Relaxed crystal structures

UBi (Pm-3m), relaxed in r2SCAN+rVV10:
{"group": "Pm-3m", "cell": {"a": 3.826}, "sites": [["U", "1a", 0, 0, 0], ["Bi", "1b", 0.5, 0.5, 0.5]]}

YZn (Pm-3m), relaxed in r2SCAN+rVV10:
{"group": "Pm-3m", "cell": {"a": 3.551}, "sites": [["Y", "1a", 0, 0, 0], ["Zn", "1b", 0.5, 0.5, 0.5]]}

LiCa (Pm-3m), relaxed in r2SCAN+rVV10:
{"group": "Pm-3m", "cell": {"a": 3.996}, "sites": [["Li", "1a", 0, 0, 0], ["Ca", "1b", 0.5, 0.5, 0.5]]}

BaCa (Pm-3m), relaxed in r2SCAN+rVV10:
{"group": "Pm-3m", "cell": {"a": 4.745}, "sites": [["Ba", "1a", 0, 0, 0], ["Ca", "1b", 0.5, 0.5, 0.5]]}

CrMn (Pm-3m), relaxed in r2SCAN+rVV10:
{"group": "Pm-3m", "cell": {"a": 3.025}, "sites": [["Mn", "1a", 0, 0, 0], ["Cr", "1b", 0.5, 0.5, 0.5]]}

VFe (Pm-3m), relaxed in r2SCAN+rVV10:
{"group": "Pm-3m", "cell": {"a": 2.92}, "sites": [["Fe", "1a", 0, 0, 0], ["V", "1b", 0.5, 0.5, 0.5]]}
